Relaxed structures from a DFT study of acetone adsorbed on bare cubic TaN(100), distorted

They can include metastable forms and reference structures, such as a clean host or a free molecule. Learned potentials proposed many of the starting structures, and made any amorphous part.

A slab (C3H6N48OTa48), relaxed in r2SCAN+rVV10 with the first 32 atoms held:
106
Lattice="12.4087 0 0 0 12.4087 0 0 0 26" pbc="T T F"
N 0 0 5
N 3.102 0 5
N 6.204 0 5
N 9.306 0 5
Ta 1.551 1.551 5
Ta 4.653 1.551 5
Ta 7.755 1.551 5
Ta 10.858 1.551 5
N 0 3.102 5
N 3.102 3.102 5
N 6.204 3.102 5
N 9.306 3.102 5
Ta 1.551 4.653 5
Ta 4.653 4.653 5
Ta 7.755 4.653 5
Ta 10.858 4.653 5
N 0 6.204 5
N 3.102 6.204 5
N 6.204 6.204 5
N 9.306 6.204 5
Ta 1.551 7.755 5
Ta 4.653 7.755 5
Ta 7.755 7.755 5
Ta 10.858 7.755 5
N 0 9.306 5
N 3.102 9.306 5
N 6.204 9.306 5
N 9.306 9.306 5
Ta 1.551 10.858 5
Ta 4.653 10.858 5
Ta 7.755 10.858 5
Ta 10.858 10.858 5
Ta 2.936 0 7.111
N 4.618 1.387 7.147
N 10.797 1.36 7.103
N 7.796 1.743 7.107
Ta 3.225 3.126 7.132
N 1.549 4.492 7.147
N 7.8 4.475 7.105
N 4.654 4.825 7.109
N 10.859 4.857 7.088
Ta 2.939 6.214 7.109
Ta 9.116 6.209 7.144
N 10.87 7.547 7.077
N 4.66 7.588 7.12
N 1.538 7.929 7.058
N 7.784 7.933 7.111
Ta 3.236 9.29 7.136
N 7.802 10.67 7.109
N 4.62 11.027 7.147
N 10.785 11.043 7.111
Ta 9.074 0.001 7.16
N 1.551 1.724 7.15
Ta 6.113 3.098 7.223
Ta 9.508 3.113 7.153
Ta 12.266 3.112 7.225
Ta 6.357 6.202 7.184
Ta 6.113 9.312 7.227
Ta 9.499 9.286 7.16
Ta 12.267 9.296 7.228
N 1.556 10.681 7.15
Ta 0.077 12.405 7.221
Ta 6.328 12.407 7.183
Ta 0.192 6.202 7.269
Ta 1.424 1.429 9.247
Ta 10.962 1.481 9.218
Ta 7.641 1.643 9.224
Ta 4.785 1.659 9.246
Ta 4.772 4.545 9.213
Ta 7.634 4.578 9.215
Ta 10.919 4.582 9.19
N 3.201 6.203 9.241
Ta 7.635 7.844 9.221
Ta 10.877 7.835 9.18
Ta 4.782 7.871 9.226
Ta 4.775 10.751 9.246
Ta 7.64 10.776 9.227
Ta 10.969 10.922 9.225
Ta 1.418 10.961 9.249
N 9.248 6.207 9.327
N 3.086 12.405 9.346
N 9.27 0.003 9.352
N 3.116 3.103 9.376
N 9.329 3.078 9.422
Ta 1.494 7.594 9.389
N 3.116 9.302 9.372
N 9.324 9.341 9.442
N 6.175 0.004 9.543
Ta 1.495 4.76 9.52
N 6.198 6.209 9.52
N 12.225 6.205 9.492
N 0.043 3.096 9.572
N 0.045 9.292 9.569
N 6.218 3.105 9.917
N 6.217 9.318 9.927
N 12.367 12.407 9.899
O 1.64 5.281 11.348
C 1.634 6.757 11.516
H 3.805 6.787 11.676
H 11.916 6.762 11.969
C 2.923 7.113 12.24
C 0.451 7.09 12.413
H 2.991 8.195 12.39
H 0.397 8.17 12.581
H 2.972 6.625 13.222
H 0.548 6.594 13.387

A slab (C3H6N48OTa48), relaxed in r2SCAN+rVV10 with the first 32 atoms held:
106
Lattice="12.4087 0 0 0 12.4087 0 0 0 26" pbc="T T F"
N 0 0 5
N 3.102 0 5
N 6.204 0 5
N 9.306 0 5
Ta 1.551 1.551 5
Ta 4.653 1.551 5
Ta 7.755 1.551 5
Ta 10.858 1.551 5
N 0 3.102 5
N 3.102 3.102 5
N 6.204 3.102 5
N 9.306 3.102 5
Ta 1.551 4.653 5
Ta 4.653 4.653 5
Ta 7.755 4.653 5
Ta 10.858 4.653 5
N 0 6.204 5
N 3.102 6.204 5
N 6.204 6.204 5
N 9.306 6.204 5
Ta 1.551 7.755 5
Ta 4.653 7.755 5
Ta 7.755 7.755 5
Ta 10.858 7.755 5
N 0 9.306 5
N 3.102 9.306 5
N 6.204 9.306 5
N 9.306 9.306 5
Ta 1.551 10.858 5
Ta 4.653 10.858 5
Ta 7.755 10.858 5
Ta 10.858 10.858 5
Ta 9.16 0.037 7.113
N 4.597 1.367 7.104
N 10.873 1.369 7.145
N 1.601 1.731 7.103
N 7.736 1.737 7.148
Ta 3.312 3.108 7.149
Ta 9.45 3.066 7.115
N 1.592 4.473 7.11
N 7.78 4.494 7.118
N 10.838 4.803 7.129
N 4.611 4.854 7.103
Ta 2.884 6.216 7.145
Ta 9.155 6.243 7.102
N 4.619 7.563 7.106
N 10.885 7.591 7.095
N 1.571 7.953 7.107
Ta 9.446 9.266 7.109
N 1.575 10.654 7.118
N 7.765 10.711 7.122
N 4.612 11.038 7.099
N 10.827 11.02 7.133
Ta 6.285 0.017 7.23
Ta 6.049 3.111 7.197
Ta 12.325 3.093 7.231
Ta 0.133 6.216 7.222
N 7.739 7.917 7.209
Ta 3.309 9.3 7.155
Ta 6.066 9.291 7.216
Ta 0.149 12.403 7.196
Ta 2.884 12.394 7.151
Ta 6.313 6.223 7.264
Ta 12.289 9.293 7.285
Ta 4.767 1.502 9.22
Ta 7.632 1.468 9.243
Ta 1.436 1.603 9.223
Ta 10.975 1.64 9.241
Ta 10.993 4.512 9.236
Ta 1.429 4.552 9.224
Ta 4.753 4.72 9.21
Ta 7.653 4.785 9.21
Ta 1.434 7.732 9.217
Ta 4.757 7.778 9.22
Ta 1.443 10.789 9.223
Ta 10.97 10.759 9.223
Ta 4.769 10.963 9.215
Ta 7.628 11.004 9.227
N 9.312 3.093 9.349
N 9.341 6.154 9.252
N 9.277 9.389 9.258
N 3.068 0.002 9.367
N 9.3 0.024 9.352
N 3.136 3.105 9.368
N 3.061 6.198 9.363
Ta 10.851 7.827 9.383
N 3.131 9.315 9.369
Ta 7.724 7.706 9.505
N 6.243 9.338 9.544
N 6.237 3.127 9.554
N 12.358 6.177 9.552
N 12.383 12.397 9.57
N 6.147 6.228 9.767
N 0.037 9.27 9.762
N 6.174 0.031 9.907
N 0.028 3.07 9.917
O 8.438 7.751 11.284
C 9.895 7.834 11.489
H 10.038 5.683 11.787
H 9.824 9.993 11.758
C 10.282 6.615 12.312
C 10.152 9.094 12.298
H 11.355 6.615 12.521
H 11.216 9.195 12.523
H 9.595 9.075 13.245
H 9.739 6.6 13.267

A slab (C3H6N48OTa48), relaxed in r2SCAN+rVV10 with the first 32 atoms held:
106
Lattice="12.4087 0 0 0 12.4087 0 0 0 26" pbc="T T F"
N 0 0 5
N 3.102 0 5
N 6.204 0 5
N 9.306 0 5
Ta 1.551 1.551 5
Ta 4.653 1.551 5
Ta 7.755 1.551 5
Ta 10.858 1.551 5
N 0 3.102 5
N 3.102 3.102 5
N 6.204 3.102 5
N 9.306 3.102 5
Ta 1.551 4.653 5
Ta 4.653 4.653 5
Ta 7.755 4.653 5
Ta 10.858 4.653 5
N 0 6.204 5
N 3.102 6.204 5
N 6.204 6.204 5
N 9.306 6.204 5
Ta 1.551 7.755 5
Ta 4.653 7.755 5
Ta 7.755 7.755 5
Ta 10.858 7.755 5
N 0 9.306 5
N 3.102 9.306 5
N 6.204 9.306 5
N 9.306 9.306 5
Ta 1.551 10.858 5
Ta 4.653 10.858 5
Ta 7.755 10.858 5
Ta 10.858 10.858 5
N 4.609 1.351 7.097
N 10.842 1.38 7.141
N 1.605 1.735 7.101
N 7.797 1.702 7.136
Ta 9.462 3.109 7.107
N 1.601 4.462 7.099
N 7.752 4.483 7.138
N 4.604 4.818 7.099
N 10.863 4.831 7.145
Ta 9.17 6.192 7.119
N 4.585 7.586 7.104
N 1.598 7.954 7.111
Ta 9.441 9.32 7.11
N 1.568 10.675 7.093
N 4.624 11.05 7.106
N 10.876 11.023 7.138
Ta 9.176 12.372 7.116
Ta 0.16 0.01 7.206
Ta 3.332 3.095 7.172
Ta 6.052 3.09 7.161
Ta 12.327 3.102 7.229
Ta 0.152 6.212 7.194
Ta 2.884 6.21 7.153
N 10.841 7.586 7.151
N 7.76 7.903 7.163
Ta 3.299 9.341 7.152
Ta 6.052 9.3 7.205
Ta 12.313 9.299 7.245
N 7.751 10.672 7.155
Ta 2.895 12.399 7.162
Ta 6.299 12.397 7.237
Ta 6.245 6.175 7.256
Ta 7.637 1.421 9.229
Ta 4.773 1.464 9.213
Ta 1.43 1.624 9.223
Ta 10.984 1.668 9.238
Ta 10.988 4.541 9.243
Ta 1.431 4.574 9.216
Ta 7.637 4.767 9.23
Ta 4.786 7.672 9.223
Ta 1.434 7.835 9.223
Ta 10.983 7.858 9.247
Ta 10.974 10.742 9.236
Ta 1.443 10.8 9.214
Ta 4.77 10.924 9.226
N 3.134 3.104 9.342
N 9.319 3.111 9.339
N 3.059 6.208 9.326
Ta 7.65 7.666 9.255
Ta 7.63 10.964 9.251
N 3.07 0.004 9.383
Ta 4.77 4.776 9.436
N 9.312 6.207 9.357
N 3.142 9.286 9.357
N 9.306 9.293 9.352
N 9.306 12.404 9.356
N 6.259 3.083 9.467
N 12.38 6.207 9.549
N 6.243 9.313 9.566
N 12.371 12.407 9.551
N 0.027 3.099 9.918
N 0.032 9.315 9.89
N 6.183 12.406 9.91
N 6.268 6.261 10.226
O 4.87 4.915 11.419
C 5.865 5.889 11.632
H 7.418 4.403 11.849
H 4.411 7.484 11.78
C 5.276 7.095 12.345
C 7.043 5.29 12.384
H 7.856 6.011 12.491
H 6.01 7.895 12.458
H 4.89 6.808 13.324
H 6.731 4.944 13.371

A slab (C3H6N48OTa48), relaxed in rev-vdW-DF2 with the first 32 atoms held:
106
Lattice="12.4534 0 0 0 12.4534 0 0 0 26.0936" pbc="T T F"
N 0 0 5.018
N 3.113 0 5.018
N 6.226 0 5.018
N 9.339 0 5.018
Ta 1.557 1.557 5.018
Ta 4.67 1.557 5.018
Ta 7.783 1.557 5.018
Ta 10.897 1.557 5.018
N 0 3.113 5.018
N 3.113 3.113 5.018
N 6.226 3.113 5.018
N 9.339 3.113 5.018
Ta 1.557 4.67 5.018
Ta 4.67 4.67 5.018
Ta 7.783 4.67 5.018
Ta 10.897 4.67 5.018
N 0 6.226 5.018
N 3.113 6.226 5.018
N 6.226 6.226 5.018
N 9.339 6.226 5.018
Ta 1.557 7.783 5.018
Ta 4.67 7.783 5.018
Ta 7.783 7.783 5.018
Ta 10.897 7.783 5.018
N 0 9.339 5.018
N 3.113 9.339 5.018
N 6.226 9.339 5.018
N 9.339 9.339 5.018
Ta 1.557 10.897 5.018
Ta 4.67 10.897 5.018
Ta 7.783 10.897 5.018
Ta 10.897 10.897 5.018
N 7.803 4.491 7.146
N 4.659 4.84 7.137
N 10.887 4.853 7.128
Ta 2.94 6.238 7.149
N 4.668 7.615 7.144
N 10.888 7.598 7.125
N 1.544 7.959 7.083
N 7.795 7.955 7.149
N 4.644 1.39 7.169
N 10.866 1.37 7.151
N 1.556 1.724 7.166
N 7.798 1.733 7.151
Ta 3.237 3.127 7.177
Ta 9.504 3.108 7.185
N 1.555 4.51 7.176
Ta 0.169 6.229 7.239
Ta 6.359 6.223 7.22
Ta 9.161 6.226 7.166
Ta 3.241 9.327 7.187
Ta 9.499 9.339 7.188
N 1.557 10.726 7.17
N 7.8 10.719 7.152
N 4.645 11.061 7.171
N 10.861 11.077 7.162
Ta 9.147 12.45 7.177
Ta 2.958 12.452 7.159
Ta 6.341 12.45 7.224
Ta 6.115 3.108 7.254
Ta 12.325 3.123 7.256
Ta 6.117 9.343 7.255
Ta 12.326 9.327 7.27
Ta 0.099 12.45 7.258
Ta 4.764 4.582 9.248
Ta 10.94 4.595 9.239
Ta 10.911 7.868 9.235
Ta 1.469 1.474 9.272
Ta 4.773 1.627 9.28
Ta 7.703 1.598 9.265
Ta 10.965 1.553 9.263
Ta 7.697 4.63 9.256
N 3.196 6.224 9.294
Ta 7.697 7.835 9.26
Ta 4.775 7.878 9.257
Ta 4.764 10.823 9.283
Ta 7.702 10.862 9.268
Ta 10.973 10.895 9.274
Ta 1.463 10.955 9.279
N 9.308 0.002 9.421
N 3.116 3.113 9.44
N 9.288 6.227 9.393
Ta 1.505 7.658 9.414
N 3.118 9.336 9.445
N 3.113 12.45 9.412
N 9.352 3.094 9.49
Ta 1.503 4.741 9.54
N 12.305 6.225 9.458
N 9.347 9.367 9.503
N 6.208 0.002 9.607
N 0.032 3.106 9.626
N 6.219 6.229 9.57
N 0.037 9.326 9.634
N 12.405 12.451 9.734
N 6.252 3.109 9.802
N 6.252 9.355 9.819
O 1.603 5.316 11.367
C 1.594 6.794 11.553
H 3.773 6.84 11.763
H 11.894 6.805 11.944
C 2.867 7.146 12.315
C 0.384 7.116 12.424
H 2.92 8.233 12.491
H 0.33 8.199 12.618
H 2.898 6.633 13.294
H 0.448 6.591 13.396

A slab (C3H6N48OTa48), relaxed in vdW-DF2 with the first 32 atoms held:
106
Lattice="12.7711 0 0 0 12.7711 0 0 0 26.7592" pbc="T T F"
N 0 0 5.146
N 3.193 0 5.146
N 6.385 0 5.146
N 9.578 0 5.146
Ta 1.596 1.596 5.146
Ta 4.789 1.596 5.146
Ta 7.981 1.596 5.146
Ta 11.175 1.596 5.146
N 0 3.193 5.146
N 3.193 3.193 5.146
N 6.385 3.193 5.146
N 9.578 3.193 5.146
Ta 1.596 4.789 5.146
Ta 4.789 4.789 5.146
Ta 7.981 4.789 5.146
Ta 11.175 4.789 5.146
N 0 6.385 5.146
N 3.193 6.385 5.146
N 6.385 6.385 5.146
N 9.578 6.385 5.146
Ta 1.596 7.981 5.146
Ta 4.789 7.981 5.146
Ta 7.981 7.981 5.146
Ta 11.175 7.981 5.146
N 0 9.578 5.146
N 3.193 9.578 5.146
N 6.385 9.578 5.146
N 9.578 9.578 5.146
Ta 1.596 11.175 5.146
Ta 4.789 11.175 5.146
Ta 7.981 11.175 5.146
Ta 11.175 11.175 5.146
N 11.107 1.397 7.318
N 8.044 1.796 7.329
Ta 3.304 3.244 7.338
N 1.586 4.636 7.335
N 8.06 4.619 7.327
N 4.811 4.967 7.34
N 11.18 5.001 7.328
Ta 3.046 6.392 7.337
N 4.802 7.828 7.347
N 11.216 7.76 7.302
N 1.578 8.139 7.253
N 8.03 8.172 7.342
Ta 3.315 9.565 7.341
N 8.052 10.991 7.327
N 11.089 11.364 7.327
Ta 3.027 12.763 7.324
Ta 6.517 0.007 7.403
Ta 9.324 0.006 7.371
N 4.74 1.452 7.383
N 1.617 1.774 7.39
Ta 9.82 3.204 7.361
Ta 12.623 3.198 7.43
Ta 6.56 6.393 7.383
Ta 9.384 6.403 7.368
Ta 9.802 9.552 7.366
Ta 12.624 9.569 7.439
N 1.607 10.991 7.4
N 4.754 11.345 7.389
Ta 6.321 3.196 7.476
Ta 6.316 9.597 7.478
Ta 0.069 12.763 7.467
Ta 0.205 6.372 7.563
Ta 11.292 1.49 9.52
Ta 7.842 1.729 9.535
Ta 4.943 4.682 9.521
Ta 7.843 4.702 9.523
Ta 11.289 4.718 9.504
N 3.301 6.397 9.52
N 9.522 6.404 9.546
Ta 4.953 8.123 9.528
Ta 7.841 8.107 9.533
Ta 11.203 8.077 9.478
Ta 7.84 11.081 9.537
Ta 11.301 11.266 9.529
N 9.558 0.009 9.584
Ta 1.429 1.434 9.562
Ta 4.944 1.761 9.559
N 3.242 3.24 9.632
N 9.605 3.184 9.642
N 3.244 9.555 9.629
Ta 4.928 11.039 9.562
Ta 1.427 11.296 9.569
N 3.124 12.767 9.596
Ta 1.543 7.775 9.74
N 9.595 9.614 9.676
N 6.34 0.019 9.792
N 0.058 3.188 9.843
N 6.4 6.404 9.777
N 12.561 6.392 9.845
N 0.054 9.549 9.846
Ta 1.558 4.901 9.882
N 6.404 3.214 10.277
N 6.399 9.599 10.285
N 12.721 12.765 10.27
O 1.709 5.42 11.734
C 1.682 6.946 11.933
H 3.87 6.998 12.11
H 12.313 6.902 12.401
C 2.981 7.289 12.678
C 0.481 7.237 12.846
H 3.032 8.366 12.867
H 0.407 8.313 13.033
H 3.025 6.769 13.644
H 0.596 6.728 13.812
